Relaxed surfaces of Ni4SiTe7 (P3m1)

Miller indices refer to the conventional cell with roughly a = 7.6 Å, c = 5.5 Å. A slab's termination, or an adsorbate's site, needn't be the most stable one. Unless it was free, the lattice is the bulk crystal's, which may come from another functional.

A (0001) slab with H added as an adsorbate (1 H, 8 Ni, 2 Si and 14 Te atoms), relaxed in r2SCAN with the first 12 atoms held:
25
Lattice="7.644 0 0 -3.822 6.6199 0 0 0 22.5593" pbc="T T F"
Te 0 4.413 5.888
Te 1.927 1.113 6.075
Te 5.717 1.113 6.075
Te 3.822 4.395 6.075
Ni -1.888 3.323 7.344
Ni 1.888 3.323 7.344
Ni 0 6.594 7.344
Ni 0 0 7.389
Si 3.822 2.207 8.072
Te 0 2.243 8.665
Te -1.88 5.498 8.665
Te 1.88 5.498 8.665
Te 0 4.413 11.411
Te 1.912 1.104 11.654
Te 5.732 1.104 11.654
Te 3.822 4.413 11.654
Ni -1.89 3.322 12.861
Ni 1.89 3.322 12.861
Ni 0 6.596 12.861
Ni 0 0 12.951
Si 3.822 2.207 13.652
Te 0 2.247 14.24
Te -1.876 5.497 14.24
Te 1.876 5.497 14.24
H 3.822 2.207 15.157

A (0001) slab with H added as an adsorbate (1 H, 8 Ni, 2 Si and 14 Te atoms), relaxed in r2SCAN with the first 12 atoms held:
25
Lattice="7.644 0 0 -3.822 6.6199 0 0 0 22.5593" pbc="T T F"
Te 0 4.413 5.888
Te 1.927 1.113 6.075
Te 5.717 1.113 6.075
Te 3.822 4.395 6.075
Ni -1.888 3.323 7.344
Ni 1.888 3.323 7.344
Ni 0 6.594 7.344
Ni 0 0 7.389
Si 3.822 2.207 8.072
Te 0 2.243 8.665
Te -1.88 5.498 8.665
Te 1.88 5.498 8.665
Te 0.108 4.351 11.429
Te 5.936 0.986 11.51
Te 2.058 1.1 11.663
Te 3.898 4.288 11.663
Ni -1.769 3.219 12.818
Ni 0.149 6.543 12.818
Ni -3.685 6.541 12.922
Ni 1.936 3.296 13.018
Si 4.045 2.078 13.52
Te -1.739 5.417 14.173
Te 0.012 2.138 14.261
H 2.871 2.756 14.329
Te 1.977 5.541 14.261

A (0001) slab with CO added as an adsorbate (1 C, 8 Ni, 1 O, 2 Si and 14 Te atoms), relaxed in r2SCAN with the first 12 atoms held:
26
Lattice="7.644 0 0 -3.822 6.6199 0 0 0 22.5593" pbc="T T F"
Te 0 4.413 5.888
Te 1.927 1.113 6.075
Te 5.717 1.113 6.075
Te 3.822 4.395 6.075
Ni -1.888 3.323 7.344
Ni 1.888 3.323 7.344
Ni 0 6.594 7.344
Ni 0 0 7.389
Si 3.822 2.207 8.072
Te 0 2.243 8.665
Te -1.88 5.498 8.665
Te 1.88 5.498 8.665
Te 5.997 0.947 11.439
Te 0.161 4.318 11.43
Te 2.072 1.124 11.738
Te 3.881 4.256 11.737
Ni -1.726 3.204 12.79
Ni 0.182 6.508 12.792
Ni -3.679 6.532 12.965
Ni 1.933 3.292 13.247
Si 4.193 1.99 13.485
Te -1.698 5.39 14.154
Te -0.075 2.098 14.344
Te 1.965 5.628 14.346
C 2.956 2.7 14.765
O 2.859 2.749 15.937

A (0001) slab with CO added as an adsorbate (1 C, 8 Ni, 1 O, 2 Si and 14 Te atoms), relaxed in r2SCAN with the first 12 atoms held:
26
Lattice="7.644 0 0 -3.822 6.6199 0 0 0 22.5593" pbc="T T F"
Te 0 4.413 5.888
Te 1.927 1.113 6.075
Te 5.717 1.113 6.075
Te 3.822 4.395 6.075
Ni -1.888 3.323 7.344
Ni 1.888 3.323 7.344
Ni 0 6.594 7.344
Ni 0 0 7.389
Si 3.822 2.207 8.072
Te 0 2.243 8.665
Te -1.88 5.498 8.665
Te 1.88 5.498 8.665
Te 1.898 1.098 11.537
Te 5.739 1.099 11.539
Te -0.002 4.414 11.49
Te 3.82 4.426 11.537
Ni 3.819 0.001 12.847
Ni 1.909 3.31 12.847
Ni 5.73 3.311 12.847
Ni 7.641 0.001 12.858
Si 3.819 2.208 13.555
Te -0.002 2.211 14.194
Te -1.911 5.516 14.194
Te 1.905 5.515 14.194
C 3.835 2.199 15.413
O 3.85 2.191 16.556

A (0001) slab with CO added as an adsorbate (1 C, 8 Ni, 1 O, 2 Si and 14 Te atoms), relaxed in r2SCAN with the first 12 atoms held:
26
Lattice="7.644 0 0 -3.822 6.6199 0 0 0 22.5593" pbc="T T F"
Te 0 4.413 5.888
Te 1.927 1.113 6.075
Te 5.717 1.113 6.075
Te 3.822 4.395 6.075
Ni -1.888 3.323 7.344
Ni 1.888 3.323 7.344
Ni 0 6.594 7.344
Ni 0 0 7.389
Si 3.822 2.207 8.072
Te 0 2.243 8.665
Te -1.88 5.498 8.665
Te 1.88 5.498 8.665
Te 0.006 4.415 11.435
Te 1.923 1.116 11.628
Te 5.733 1.115 11.628
Te 3.828 4.41 11.638
Ni 0.006 0.008 12.935
Ni -1.872 3.333 12.894
Ni 1.884 3.333 12.893
Ni 0.006 6.587 12.876
Si 3.828 2.204 13.566
Te 0.007 2.239 14.242
Te -1.875 5.514 14.233
Te 1.888 5.514 14.233
C 3.84 2.229 16.592
O 3.852 3.24 17.096

A (0001) slab with CO added as an adsorbate (1 C, 8 Ni, 1 O, 2 Si and 14 Te atoms), relaxed in r2SCAN with the first 12 atoms held:
26
Lattice="7.644 0 0 -3.822 6.6199 0 0 0 22.5593" pbc="T T F"
Te 0 4.413 5.888
Te 1.927 1.113 6.075
Te 5.717 1.113 6.075
Te 3.822 4.395 6.075
Ni -1.888 3.323 7.344
Ni 1.888 3.323 7.344
Ni 0 6.594 7.344
Ni 0 0 7.389
Si 3.822 2.207 8.072
Te 0 2.243 8.665
Te -1.88 5.498 8.665
Te 1.88 5.498 8.665
Te 5.839 0.951 11.528
Te 1.986 0.904 11.598
Te 3.612 4.261 11.576
Te -0.04 4.391 11.749
Ni 5.629 3.171 12.814
Ni 3.831 6.468 12.803
Ni 1.749 3.07 12.968
Ni 0.058 6.588 12.991
Si 3.772 2.129 13.456
Te -0.191 1.968 14.174
Te -2.562 5.061 14.463
C 0.568 6.329 14.642
Te 2.772 3.437 15.359
O 0.896 6.263 15.74

A (0001) slab (8 Ni, 2 Si and 14 Te atoms), relaxed in r2SCAN with the first 12 atoms held:
24
Lattice="7.644 0 0 -3.822 6.6199 0 0 0 22.5593" pbc="T T F"
Te 0 4.413 5.888
Te 1.927 1.113 6.075
Te 5.717 1.113 6.075
Te 3.822 4.395 6.075
Ni -1.888 3.323 7.344
Ni 1.888 3.323 7.344
Ni 0 6.594 7.344
Ni 0 0 7.389
Si 3.822 2.207 8.072
Te 0 2.243 8.665
Te -1.88 5.498 8.665
Te 1.88 5.498 8.665
Te 0.014 4.404 11.423
Te 1.935 1.1 11.637
Te 5.741 1.098 11.639
Te 3.836 4.392 11.637
Ni -1.865 3.318 12.888
Ni 1.888 3.322 12.888
Ni -3.806 6.609 12.938
Ni 0.015 6.574 12.888
Si 3.833 2.199 13.578
Te 0.013 2.225 14.238
Te -1.871 5.492 14.236
Te 1.901 5.494 14.238
